Relaxed point defects in NaInTe2 (I-42d)

Each is one defect in a periodic cell, named by the atoms that it adds and removes. Nearby atoms may have rearranged, and its site needn't be the most stable one. Unless it was free, the lattice is the bulk crystal's, which may come from another functional.

One Te vacancy (In12Na12Te23, charge -2), relaxed in r2SCAN:
47
Lattice="-3.6098 10.8295 -5.8871 3.6098 10.8295 5.8871 10.8295 -3.6098 -5.8871" pbc="T T T"
Na 7.394 10.794 -9.057
Na 7.321 3.599 -8.78
Te 5.584 8.677 -7.46
Te 9.123 12.936 -7.545
Te 9.1 5.559 -7.271
In 7.296 14.391 -5.986
In 7.266 7.021 -5.853
In 0.106 7.162 -5.903
Na 3.587 10.679 -5.945
In 7.271 0.006 -5.797
Na 10.847 3.558 -5.783
Na -3.349 10.895 -5.553
Te 5.732 12.602 -4.505
Te 8.84 16.211 -4.479
Te 1.601 8.863 -4.351
Te 8.802 8.982 -4.443
Te 5.585 5.407 -4.269
Te 8.726 1.81 -4.231
In -0.501 10.908 -3.6
Na 3.408 14.468 -3.357
In 7.276 10.826 -2.977
In 7.264 17.981 -2.956
In -0.023 3.721 -2.934
Na 3.645 0.187 -2.824
Na 10.901 7.295 -2.838
In 7.06 3.545 -2.715
Na 3.582 7.193 -2.675
Te 1.686 12.326 -1.896
Te 5.366 16.374 -1.653
Te 9.05 5.156 -1.477
Te 1.752 5.13 -1.398
Te 5.438 9.383 -1.449
Te 9.077 12.372 -1.441
Te 1.874 19.693 -1.371
Te 12.77 9.278 -1.288
Te 5.336 2.125 -1.064
In 3.465 11.012 -0.2
Na 0.033 14.313 -0.241
Na 7.326 7.333 -0.028
Na 7.175 14.455 0.02
In 3.137 3.431 0.721
Te 5.103 5.683 1.187
Te 1.982 16.182 1.321
Te 2.051 9.175 1.428
Te 5.07 12.664 1.454
Te 9.295 9.068 1.587
In 3.752 7.414 2.835

One Te vacancy (In12Na12Te23, charge -1, atomic moments summing to 0.6 μB), relaxed in r2SCAN:
47
Lattice="-3.6098 10.8295 -5.8871 3.6098 10.8295 5.8871 10.8295 -3.6098 -5.8871" pbc="T T T"
Na 7.141 7.049 -11.512
Na 7.27 3.575 -8.624
Te 8.943 5.97 -7.711
Te 5.49 8.893 -7.596
Te 9.08 12.844 -7.392
In 7.177 7.255 -6.015
Na 3.649 3.598 -5.861
Na 3.544 10.631 -5.897
In 7.184 14.341 -5.931
In 0.065 7.247 -5.729
Te 8.73 2.056 -4.808
Te 8.742 9.017 -4.463
Te 5.573 12.568 -4.482
Te 5.613 5.528 -4.408
Te 8.692 16.066 -4.295
Te 1.597 8.935 -4.141
In -0.058 11.314 -3.469
Na 10.763 0.352 -3.299
In 7.179 3.604 -3.03
Na 10.822 7.199 -3.018
In 7.146 10.785 -2.998
Na 3.626 14.541 -2.971
Na 3.642 0.001 -2.891
In 7.21 18.047 -2.945
In 0.059 3.586 -2.778
Na 3.559 6.969 -2.521
Te 5.508 2.015 -1.461
Te 9.059 5.118 -1.548
Te 8.976 12.309 -1.516
Te 1.826 12.482 -1.529
Te 12.664 9.138 -1.396
Te 5.375 9.287 -1.438
Te 5.434 16.522 -1.4
Te 1.826 19.632 -1.335
Te 1.733 4.889 -1.006
Na 0.065 7.516 -0.57
Na 7.268 7.209 -0.093
In 10.831 10.79 -0.05
In 3.578 10.929 -0.012
Na 0.078 14.445 0.088
In 3.621 3.118 0.52
Te 5.187 5.481 1.393
Te 2.073 9.02 1.428
Te 9.258 9.016 1.456
Te 5.196 12.643 1.543
Te 2.109 16.238 1.625
In 3.69 7.244 2.933

One Na vacancy (In12Na11Te24, charge -1), relaxed in r2SCAN:
47
Lattice="-3.6098 10.8295 -5.8871 3.6098 10.8295 5.8871 10.8295 -3.6098 -5.8871" pbc="T T T"
Na 7.23 10.641 -9.116
Te 8.908 12.821 -7.456
Te 9.036 5.636 -7.401
Te 5.443 8.766 -7.377
In 7.224 0.028 -5.9
In 7.258 7.205 -5.906
Na 3.627 10.822 -5.917
Na 10.781 10.856 -5.897
In 7.224 14.457 -5.897
Te -1.584 12.431 -4.709
Te 8.785 16.471 -4.741
Te 5.653 5.412 -4.459
Te 8.771 1.834 -4.393
Te 1.58 8.972 -4.442
Te 5.686 12.633 -4.406
Te 8.833 8.951 -4.343
Na 10.823 14.645 -3.278
In -0.029 10.819 -3.048
Na 3.602 14.415 -2.958
In 7.239 18.073 -3.046
In 7.21 3.636 -2.941
Na 3.656 7.228 -2.945
In 7.27 10.83 -2.949
In -0.029 3.547 -2.84
Na 11.017 7.249 -2.684
Na 3.383 -0.024 -2.621
Te 9.133 12.443 -1.605
Te 5.437 16.487 -1.552
Te 5.425 2.082 -1.454
Te 1.85 5.171 -1.494
Te 8.995 5.192 -1.461
Te 5.438 9.301 -1.455
Te 1.76 12.375 -1.513
Te 12.82 9.234 -1.135
Te 1.579 19.576 -1.131
Na 0.006 7.189 -0.02
In 3.574 10.835 -0.002
Na 7.223 14.388 -0.036
In 3.604 17.992 -0.03
In 3.6 3.61 0.052
Na 7.248 7.249 0.067
Te 5.152 5.439 1.531
Te 2.041 9.015 1.482
Te 5.149 12.624 1.485
Te 2.074 16.179 1.506
Te 9.208 9.172 1.576
In 3.595 7.235 3.037

One In vacancy (In11Na12Te24, charge -3), relaxed in r2SCAN:
47
Lattice="-3.6098 10.8295 -5.8871 3.6098 10.8295 5.8871 10.8295 -3.6098 -5.8871" pbc="T T T"
In 3.431 7.279 -8.712
Na 7.508 10.24 -7.862
Na 6.802 4.398 -7.801
Te 9.138 12.905 -7.329
Te 9.29 5.912 -6.959
Te 5.284 8.32 -7.031
Na 3.879 10.837 -6.126
In 7.292 14.54 -5.949
Na 10.743 -3.502 -5.849
In -0.055 7.22 -5.749
Na 10.925 10.919 -5.528
Na 3.536 3.715 -5.422
Te 8.465 9.306 -4.833
Te 6.08 5.205 -4.748
Te 1.612 9.159 -4.589
Te 5.677 12.803 -4.453
Te -1.534 12.634 -4.295
Te 8.705 16.334 -4.333
Te 8.903 1.387 -4.163
Na 4.289 7.573 -4.06
Na 10.173 6.916 -4.047
In 7.22 3.413 -3.072
In 7.381 11.018 -3.04
Na 3.567 14.486 -3.022
Na 3.65 -0.045 -2.862
In 0.1 10.75 -2.832
Te 1.958 5.099 -1.684
Te 9.093 5.093 -1.698
Te 12.413 9.165 -1.663
Te 5.427 9.389 -1.707
Te 5.449 1.983 -1.378
Te 1.861 12.498 -1.432
Te 1.765 19.618 -1.405
Te 5.27 16.406 -1.35
Te 8.975 12.474 -1.229
Na 7.179 7.176 -0.406
Na -0.105 6.951 -0.199
In 3.624 10.789 -0.089
In 3.579 3.568 0.013
In 10.811 10.745 0.047
Te 2.056 8.923 1.315
Te 5.19 5.468 1.363
Te 9.092 8.92 1.376
Te 5.09 12.528 1.576
Te 1.991 16.479 1.861
In 3.633 7.253 2.896
In 3.527 14.401 3.01

One In vacancy (In11Na12Te24, charge -2, atomic moments summing to 0.6 μB), relaxed in r2SCAN:
47
Lattice="-3.6098 10.8295 -5.8871 3.6098 10.8295 5.8871 10.8295 -3.6098 -5.8871" pbc="T T T"
In 3.429 7.307 -8.675
Na 7.057 3.976 -8.189
Na 7.375 10.366 -7.883
Te 9.107 12.935 -7.289
Te 5.196 8.45 -6.97
Te 9.17 5.724 -6.783
Na 3.635 10.874 -5.99
In 7.271 14.565 -5.9
In -0.067 7.277 -5.713
Na 3.678 3.703 -5.621
Na 10.858 10.975 -5.502
Te 6.359 5.267 -4.985
Te 8.46 9.269 -4.875
Te 5.643 12.804 -4.437
Te 1.494 9.132 -4.292
Te -1.638 12.676 -4.335
Te 8.698 16.335 -4.265
Te 8.951 1.355 -4.217
Na 4.314 7.565 -4.077
Na 10.404 7.142 -3.849
In 7.389 3.46 -3.146
In 7.332 10.961 -3.089
Na 3.576 14.449 -2.855
In -0.132 10.859 -2.741
Te 1.993 5.097 -1.732
Te 9.128 5.158 -1.682
Te 12.431 9.147 -1.715
Te 5.42 9.334 -1.709
Te 5.439 2.071 -1.569
Te 1.787 19.648 -1.419
Te 8.988 12.396 -1.301
Te 1.734 12.461 -1.339
Te 5.284 16.462 -1.28
Na 7.16 7.143 -0.297
Na 0.056 6.865 -0.059
In 3.61 10.756 -0.116
In 3.602 3.565 -0.016
Na 14.292 7.279 -0.003
In 10.824 10.705 0.014
Te 5.194 5.397 1.439
Te 2.085 8.927 1.368
Te 9.111 8.92 1.376
Te 5.092 12.614 1.41
Te 1.974 16.475 1.838
In 3.653 7.226 2.939
Na 7.198 10.835 2.891
In 3.546 14.4 2.963

One interstitial Te atom (In12Na12Te25, charge -2), loosely relaxed in r2SCAN:
49
Lattice="-3.6098 10.8295 -5.8871 3.6098 10.8295 5.8871 10.8295 -3.6098 -5.8871" pbc="T T T"
Na 7.308 3.674 -8.576
In 3.867 7.145 -8.638
Na 7.444 10.722 -8.65
Na 2.475 10.592 -7.294
Te 9.116 5.736 -7.218
Te 9.141 12.952 -7.24
Te 5.448 8.846 -7.077
In 0.096 7.248 -5.914
Te 2.897 13.208 -5.731
In 7.294 14.43 -5.716
In 7.413 0.019 -5.616
Na 10.8 3.588 -5.613
Na 3.785 3.69 -5.585
In 7.345 7.309 -5.649
Te -1.609 12.563 -4.619
Te 1.67 9.081 -4.52
Te 8.986 16.233 -4.316
Te 8.962 9.127 -4.245
Te 5.902 5.506 -4.131
Te 5.862 12.612 -4.134
Te 8.882 1.74 -4.006
In -0.077 10.79 -3.12
Te 4.433 2.129 -2.972
Na 3.58 14.525 -2.987
In 0.023 3.816 -2.907
Na 3.721 7.287 -2.775
Na 10.875 7.341 -2.687
In 7.412 10.871 -2.675
In 7.06 3.335 -2.48
Te 1.664 12.41 -1.646
Te 1.986 19.674 -1.603
Te 9.246 5.11 -1.479
Te 12.733 9.395 -1.402
Te 5.53 16.423 -1.414
Te 1.828 5.208 -1.321
Te 9.234 12.412 -1.198
Te 5.557 9.342 -1.111
In 3.809 3.231 -0.37
In 3.36 10.884 -0.075
Na 0.117 14.496 0.048
Na 7.36 6.914 0.158
Te 4.835 12.863 1.184
Te 4.973 5.459 1.427
Te 2.031 16.43 1.505
Te 9.473 8.919 1.636
Te 1.966 9.154 1.611
Na 6.694 10.424 1.783
In 3.649 7.299 2.933
Na 3.637 10.745 5.685

One interstitial Te atom (In12Na12Te25, charge -1, atomic moments summing to 0.6 μB), relaxed in r2SCAN:
49
Lattice="-3.6098 10.8295 -5.8871 3.6098 10.8295 5.8871 10.8295 -3.6098 -5.8871" pbc="T T T"
In 3.859 7.088 -8.657
Na 7.319 10.728 -8.603
Na 7.292 3.609 -8.544
Na 2.421 10.377 -7.329
Te 9.121 12.914 -7.285
Te 9.109 5.727 -7.221
Te 5.397 8.786 -7.056
Te 2.959 13.049 -5.954
In 0.084 7.206 -5.901
In 7.32 14.462 -5.766
In 7.347 0.009 -5.68
In 7.346 7.293 -5.665
Na 10.772 3.656 -5.569
Na 3.791 3.762 -5.515
Te 1.643 9.066 -4.513
Te -1.593 12.606 -4.485
Te 8.91 9.166 -4.279
Te 5.79 12.619 -4.288
Te 9.012 16.207 -4.327
Te 8.823 1.75 -4.091
Te 5.883 5.525 -4.082
In -0.023 10.795 -3.049
Na 3.621 14.507 -3.035
In 0.03 3.838 -2.862
Na 3.683 7.338 -2.78
Na 10.919 7.399 -2.808
Te 4.349 2.142 -2.668
In 7.334 10.906 -2.725
In 7.184 3.457 -2.546
Te 1.778 12.409 -1.627
Te 1.982 19.612 -1.618
Te 9.303 5.177 -1.524
Te 12.736 9.398 -1.396
Te 5.523 16.39 -1.411
Te 1.77 5.317 -1.287
Te 5.567 9.339 -1.135
Te 9.096 12.43 -1.147
In 3.694 3.418 -0.184
Na 7.388 6.985 0.041
In 3.473 10.911 -0.02
Na 0.114 14.455 -0.006
Te 4.97 12.859 1.318
Te 5.071 5.435 1.396
Te 2.021 16.373 1.494
Te 9.477 8.874 1.596
Te 2.036 9.148 1.604
Na 6.754 10.37 1.819
In 3.643 7.246 2.928
Na 3.698 10.774 5.702

One interstitial Te atom (In12Na12Te25, charge -3, atomic moments summing to 0.6 μB), loosely relaxed in r2SCAN:
49
Lattice="-3.6098 10.8295 -5.8871 3.6098 10.8295 5.8871 10.8295 -3.6098 -5.8871" pbc="T T T"
Na 7.323 3.652 -8.595
In 3.847 7.152 -8.649
Na 7.469 10.713 -8.563
Na 2.438 10.59 -7.315
Te 9.154 5.667 -7.229
Te 9.168 12.988 -7.229
Te 5.417 8.837 -7.073
In 0.099 7.238 -5.924
In 7.354 7.27 -5.69
Te 2.927 13.163 -5.689
In 7.286 14.46 -5.737
In 7.438 0.077 -5.551
Na 10.817 3.577 -5.597
Na 3.834 3.717 -5.518
Te -1.642 12.559 -4.571
Te 1.677 9.078 -4.543
Te 8.947 9.128 -4.304
Te 8.985 16.229 -4.298
Te 5.843 12.608 -4.213
Te 5.922 5.542 -4.062
Te 8.946 1.738 -3.925
In -0.09 10.766 -3.14
Te 4.474 2.029 -3.024
Na 3.577 14.526 -2.998
In -0.02 3.824 -2.918
Na 3.691 7.282 -2.764
Na 10.852 7.387 -2.711
In 7.444 10.926 -2.686
In 7.043 3.306 -2.442
Te 1.674 12.368 -1.663
Te 2.001 19.734 -1.553
Te 9.255 5.133 -1.496
Te 1.778 5.221 -1.35
Te 12.702 9.415 -1.385
Te 5.54 16.403 -1.409
Te 5.531 9.345 -1.129
Te 9.276 12.457 -1.144
In 3.817 3.215 -0.405
In 3.357 10.863 -0.063
Na 0.104 14.455 -0.013
Na 7.327 6.929 0.083
Te 4.806 12.88 1.169
Te 1.994 16.408 1.434
Te 4.998 5.485 1.454
Te 9.473 8.906 1.597
Te 1.967 9.164 1.653
Na 6.662 10.391 1.756
In 3.702 7.33 2.959
Na 3.61 10.779 5.726

One interstitial In atom (In13Na12Te24, charge +1), relaxed in r2SCAN:
49
Lattice="-3.6098 10.8295 -5.8871 3.6098 10.8295 5.8871 10.8295 -3.6098 -5.8871" pbc="T T T"
Na 7.053 10.673 -8.858
Na 7.35 3.615 -8.252
Te 8.734 13.07 -7.753
Te 5.363 8.669 -7.282
Te 9.235 5.716 -7.166
In 7.087 14.579 -6.008
In 7.327 7.285 -5.851
Na 3.512 3.673 -5.759
Na 3.553 10.759 -5.839
Na 10.767 17.933 -5.835
In 7.22 -0.065 -5.726
Te 8.944 9.232 -4.579
Te 5.853 12.465 -4.557
In 9.353 12.587 -4.561
Te 5.712 5.446 -4.466
Te 1.471 8.878 -4.527
Te -1.632 12.557 -4.39
Te 8.739 1.831 -4.333
Te 8.8 16.047 -4.297
Na 3.793 14.412 -3.467
Na 3.581 7.184 -3.036
Na 10.753 7.276 -2.976
In 0.042 10.759 -3.033
Na 3.632 0.035 -2.904
In 7.154 3.646 -2.893
In 7.249 10.662 -2.82
In 7.204 17.891 -2.848
Te 2.098 12.304 -1.917
Te 1.744 5.125 -1.579
Te 5.28 16.32 -1.538
Te 1.776 19.598 -1.529
Te 5.413 2.067 -1.379
Te 8.83 5.342 -1.38
Te 5.431 9.108 -1.437
Te 12.588 9.221 -1.368
Te 8.915 12.304 -1.206
Na 0.35 14.644 -1.103
In 3.659 10.856 -0.121
In 3.488 17.918 -0.071
In 3.462 3.559 -0.025
Na 0.099 7.079 0.132
Na 7.069 7.222 0.398
Te 1.998 9.151 1.336
Te 1.871 16.153 1.43
Te 5.119 12.605 1.489
Te 4.966 5.291 1.619
Te 9.299 8.95 1.63
In 3.54 7.384 2.814
In 3.484 14.359 2.927

Te in place of one Na atom (In12Na11Te25, charge +1), relaxed in r2SCAN:
48
Lattice="-3.6098 10.8295 -5.8871 3.6098 10.8295 5.8871 10.8295 -3.6098 -5.8871" pbc="T T T"
Na 7.088 10.872 -8.686
Te 8.882 5.513 -7.471
Te 5.425 8.711 -7.304
Te 8.984 12.837 -7.225
Na 3.642 10.865 -5.978
Na 10.781 3.661 -5.866
In 7.23 7.122 -5.853
In 7.219 0.105 -5.763
In 7.068 14.362 -5.803
Na 10.76 10.748 -5.704
Te 8.646 16.444 -4.844
Te 5.549 5.315 -4.528
Te 1.578 9.045 -4.524
Te 8.781 1.877 -4.323
Te 5.655 12.5 -4.279
Te -1.468 12.801 -4.277
Te 8.83 8.773 -4.249
Na 10.678 14.61 -3.433
In 0.148 3.694 -3.029
Na 3.667 7.267 -3.049
In 7.274 18.06 -3.027
In 7.076 3.616 -2.938
In -0.02 10.617 -2.885
In 7.257 10.656 -2.893
Na 3.548 14.34 -2.934
Na 10.897 7.075 -2.355
Te 9.248 12.291 -1.736
Te 5.433 16.454 -1.636
Te 5.308 2.012 -1.47
Te 1.834 5.276 -1.466
Te 1.667 12.329 -1.475
Te 1.891 19.52 -1.531
Te 5.401 9.212 -1.354
Te 8.807 5.074 -1.331
Te 12.849 9.394 -1.342
Te 0.691 0.601 -0.372
Na 7.314 14.316 -0.355
In 3.693 3.76 -0.055
In 3.53 10.809 0
In 3.703 17.941 -0.025
Na 7.231 7.248 0.202
Te 5.155 12.727 1.253
Te 2.066 16.253 1.467
Te 5.13 5.457 1.611
Te 1.945 9.105 1.582
Te 9.273 9.153 1.56
Na 7.045 10.941 2.883
In 3.449 7.227 3.012

Te in place of one Na atom (In12Na11Te25, charge +3), relaxed in r2SCAN:
48
Lattice="-3.6098 10.8295 -5.8871 3.6098 10.8295 5.8871 10.8295 -3.6098 -5.8871" pbc="T T T"
In 3.603 7.52 -8.756
Na 7.263 10.768 -8.719
Te 8.891 5.522 -7.31
Te 9.059 12.906 -7.311
Te 5.392 8.89 -7.173
In 7.168 14.462 -6.055
Na 10.741 3.565 -5.773
In 0.17 7.073 -5.845
In 7.149 7.16 -5.822
In 7.193 0.112 -5.694
Na 3.829 11.062 -5.46
Te 8.887 16.545 -4.56
Te 1.592 9.041 -4.521
Te 8.781 9.024 -4.51
Te -1.709 12.417 -4.526
Te 5.571 5.331 -4.409
Te 8.812 1.759 -4.194
Te 5.919 12.97 -4.076
Na 10.877 14.467 -3.2
Na 3.586 7.225 -2.984
Na 10.751 7.242 -2.957
Na 3.654 0.024 -2.941
In 7.152 3.606 -2.899
In -0.076 10.536 -2.896
In 7.343 10.8 -2.925
Na 3.489 14.475 -2.895
Te 5.484 16.5 -1.657
Te 5.405 9.31 -1.565
Te 1.684 12.319 -1.637
Te 9.263 12.362 -1.602
Te 1.73 5.187 -1.475
Te 8.954 5.237 -1.473
Te 1.852 19.503 -1.484
Te 12.629 9.317 -1.44
Te 5.477 1.963 -1.342
In 3.601 3.635 -0.192
Na 7.26 14.341 -0.217
In 3.553 10.837 -0.121
Na 7.035 7.156 0.005
Na 0.035 14.391 -0.047
Te 9.196 9.012 1.355
Te 1.982 9.099 1.428
Te 5.185 12.575 1.369
Te 2.093 16.163 1.406
Te 5.01 5.327 1.536
In 3.717 14.398 2.843
In 3.48 7.265 2.857
Te 3.616 10.854 5.646

Te in place of one Na atom (In12Na11Te25, charge -1), loosely relaxed in r2SCAN:
48
Lattice="-3.6098 10.8295 -5.8871 3.6098 10.8295 5.8871 10.8295 -3.6098 -5.8871" pbc="T T T"
Na 7.398 10.688 -8.918
Na 7.168 3.749 -8.779
In 3.624 7.272 -8.787
Te 8.994 5.699 -7.271
Te 5.466 8.811 -7.305
Te 9.027 12.861 -7.296
Na 3.698 3.838 -6.071
In -0.056 7.388 -5.88
In 7.189 0.08 -5.778
In 7.225 7.262 -5.771
Na 3.584 10.759 -5.837
In 7.21 14.409 -5.758
Na 10.852 10.864 -5.657
Te -1.587 12.382 -4.634
Te 5.68 12.515 -4.365
Te 8.858 1.788 -4.324
Te 5.666 5.429 -4.316
Te 1.568 9.01 -4.279
Te 8.716 16.256 -4.339
Te 8.891 8.885 -4.225
Na 3.3 0.322 -2.952
In 7.257 3.607 -2.88
In 7.321 10.781 -2.889
In -0.058 10.862 -2.911
Na 11.263 6.724 -2.814
Na 3.714 14.322 -2.765
Na 3.595 7.204 -2.736
Te 12.247 9.606 -1.984
Te 1.769 19.669 -1.625
Te 5.458 1.988 -1.477
Te 5.334 16.623 -1.469
Te 1.854 5.025 -1.419
Te 9.019 5.156 -1.355
Te 5.505 9.25 -1.405
Te 1.731 12.39 -1.405
Te 9.033 12.46 -1.429
Na -0.146 7.042 -0.292
In 3.582 10.788 -0.046
In 3.666 3.464 0.106
Na 7.255 7.215 0.218
Te 2.105 8.684 1.084
Te 5.124 12.852 1.092
Te 2.053 16.451 1.537
Te 5.223 5.262 1.581
Te 9.249 9.169 1.635
In 3.679 14.513 2.806
In 3.6 7.142 2.907
Te 3.205 11.075 4.481

Te in place of one Na atom (In12Na11Te25, charge +2, atomic moments summing to 0.6 μB), relaxed in r2SCAN:
48
Lattice="-3.6098 10.8295 -5.8871 3.6098 10.8295 5.8871 10.8295 -3.6098 -5.8871" pbc="T T T"
In 3.681 7.358 -8.875
Na 7.198 10.849 -8.732
Te 8.866 5.513 -7.491
Te 5.453 8.79 -7.281
Te 9.036 12.852 -7.224
In 0.161 7.107 -5.889
In 7.212 7.112 -5.87
Na 3.694 10.939 -5.862
In 7.081 14.36 -5.918
Na 10.762 3.712 -5.835
In 7.206 0.17 -5.735
Na 10.754 10.715 -5.702
Te 8.706 16.444 -4.739
Te 5.55 5.3 -4.542
Te 1.632 9.028 -4.505
Te -1.524 12.659 -4.442
Te 8.817 1.867 -4.281
Te 8.798 8.789 -4.284
Te 5.727 12.623 -4.203
Na 10.75 14.52 -3.423
In 7.098 3.626 -2.951
In 0.18 3.696 -3.037
Na 3.731 7.268 -3.013
In -0.02 10.586 -2.912
In 7.27 10.667 -2.881
Na 3.526 14.348 -2.883
Na 10.83 7.156 -2.476
Te 9.264 12.308 -1.737
Te 5.444 16.5 -1.705
Te 5.348 2.015 -1.469
Te 1.805 5.324 -1.475
Te 1.638 12.33 -1.497
Te 8.836 5.123 -1.36
Te 12.779 9.424 -1.363
Te 1.86 19.542 -1.435
Te 5.416 9.245 -1.326
Na 7.277 14.316 -0.368
Te 0.264 0.331 -0.178
In 3.661 3.764 -0.154
In 3.514 10.839 -0.01
Na 7.166 7.184 0.226
Te 5.18 12.68 1.321
Te 2.103 16.2 1.404
Te 9.271 9.117 1.457
Te 5.067 5.379 1.632
Te 1.952 9.132 1.593
Na 7.132 10.869 2.874
In 3.469 7.256 2.986

Te in place of one In atom (In11Na12Te25, charge +2, atomic moments summing to 0.6 μB), relaxed in r2SCAN:
48
Lattice="-3.6098 10.8295 -5.8871 3.6098 10.8295 5.8871 10.8295 -3.6098 -5.8871" pbc="T T T"
Na 7.307 10.848 -8.886
Te 9.065 5.714 -7.495
Te 5.364 8.75 -7.426
Te 9.045 12.843 -7.346
Te 7.224 7.208 -5.881
Na 3.453 10.87 -5.9
In 7.237 14.386 -5.897
Te -1.567 12.662 -4.557
Te 8.842 1.781 -4.467
Te 5.587 12.628 -4.454
Te 8.785 16.256 -4.486
Te 5.682 5.31 -4.35
Te 1.507 9.005 -4.335
Te 8.763 9.069 -4.305
In 0.074 11.024 -3.051
Na 10.751 14.439 -3.021
In 7.135 17.881 -2.976
In 7.382 3.519 -2.868
Na 10.873 7.12 -2.905
Na 3.614 7.268 -2.903
In 7.048 10.885 -2.869
Na 3.631 14.477 -2.907
Te 5.34 2.111 -1.604
Te 9.095 12.287 -1.578
Te 1.825 5.191 -1.534
Te 12.624 9.25 -1.538
Te 1.798 19.596 -1.499
Te 9.018 5.184 -1.381
Te 5.432 9.216 -1.367
Te 1.826 12.433 -1.442
Te 5.429 16.448 -1.341
Na 7.249 14.286 -0.09
In 3.635 3.696 -0.038
Na 0.035 7.178 -0.048
In 3.57 10.796 0.024
In 10.871 10.774 -0.005
Na 0.08 14.506 0.029
In 3.564 18.068 0.01
Na 7.297 7.275 0.196
Te 5.135 12.645 1.419
Te 5.196 5.418 1.486
Te 2.019 8.976 1.461
Te 2.045 16.305 1.542
Te 9.349 9.13 1.679
In 3.603 7.196 2.935
Na 7.104 10.86 2.939
In 3.622 14.447 2.92
Na 3.609 10.835 5.776

Na in place of one Te atom (In12Na13Te23, charge -1), relaxed in r2SCAN:
48
Lattice="-3.6098 10.8295 -5.8871 3.6098 10.8295 5.8871 10.8295 -3.6098 -5.8871" pbc="T T T"
Na 7.493 8.928 -10.308
Na 7.478 3.631 -8.778
Te 5.62 8.627 -7.485
Na 6.488 11.573 -7.522
Te 9.216 13.008 -7.512
Te 9.198 5.485 -7.089
In 7.45 14.528 -5.92
In 7.256 0.01 -5.805
Na 3.692 3.651 -5.765
In 7.315 6.997 -5.819
In 0.143 7.126 -5.848
Na 3.494 10.527 -5.788
Te 8.789 9.145 -4.634
Te 5.811 12.639 -4.595
Te 8.965 16.318 -4.405
Te 8.843 1.756 -4.286
Te 5.673 5.462 -4.163
Te 1.464 8.905 -4.235
In -0.517 11.002 -3.291
Na 3.529 14.43 -3.279
Na 10.83 7.459 -3.146
In 7.34 10.88 -2.982
In 7.222 18.022 -2.97
In 0.06 3.771 -2.942
Na 3.783 0.202 -2.751
In 7.252 3.562 -2.78
Na 3.624 7.318 -2.73
Te 1.867 12.273 -1.801
Te 9.248 5.215 -1.558
Te 5.459 16.365 -1.579
Te 1.856 5.212 -1.482
Te 9.143 12.436 -1.468
Te 2.023 19.613 -1.472
Te 5.561 9.386 -1.443
Te 12.816 9.327 -1.292
Te 5.588 2.102 -1.118
Na 0.141 14.345 -0.379
Na 7.327 7.189 -0.078
In 3.669 11.031 -0.105
Na 0.216 7.141 0.237
In 3.162 3.251 0.407
Te 5.141 5.44 1.132
Te 2.007 16.136 1.305
Te 9.262 9.046 1.517
Te 2.237 9.196 1.543
Te 5.22 12.681 1.569
In 3.949 7.261 2.757
Na 2.827 9.971 4.582

Na in place of one In atom (In11Na13Te24, charge -2), relaxed in r2SCAN:
48
Lattice="-3.6098 10.8295 -5.8871 3.6098 10.8295 5.8871 10.8295 -3.6098 -5.8871" pbc="T T T"
Na 7.241 7.304 -11.633
Na 7.286 3.729 -8.84
Na 7.144 10.725 -8.732
Te 5.28 8.723 -7.47
Te 9.037 12.887 -7.434
Te 9.252 5.455 -7.3
In 7.233 14.471 -5.956
Na 7.25 7.144 -5.89
Na 3.852 10.789 -5.881
Na 3.486 3.755 -5.824
Na 10.815 3.518 -5.634
Te 1.692 8.989 -4.565
Te 8.868 9.211 -4.475
Te 8.727 16.291 -4.465
Te 5.74 12.705 -4.397
Te 8.675 1.723 -4.269
Te 5.503 5.354 -4.273
Te -1.492 12.579 -4.2
Na 3.52 14.411 -3.123
In 7.111 18.162 -3.068
Na 10.76 7.348 -3.007
In 7.43 10.94 -2.971
Na 3.703 -0.061 -2.88
In -0.027 3.609 -2.894
In 7.012 3.56 -2.92
In 0.1 10.593 -2.889
Na 3.585 7.199 -2.84
Te 5.313 16.469 -1.667
Te 9.052 5.092 -1.648
Te 5.455 9.403 -1.592
Te 1.873 12.348 -1.531
Te 12.615 9.282 -1.411
Te 9.036 12.586 -1.372
Te 1.785 19.63 -1.389
Te 1.748 5.13 -1.347
Te 5.438 1.941 -1.236
Na 7.121 7.119 -0.391
Na 0.057 14.431 -0.097
In 3.698 10.878 -0.007
In 10.761 10.869 0.004
In 3.655 18.008 -0.033
In 3.556 3.53 0.086
Te 9.082 8.962 1.208
Te 5.142 5.485 1.384
Te 2.07 16.22 1.445
Te 2.094 9.107 1.476
Te 5.212 12.631 1.583
In 3.625 7.28 2.935
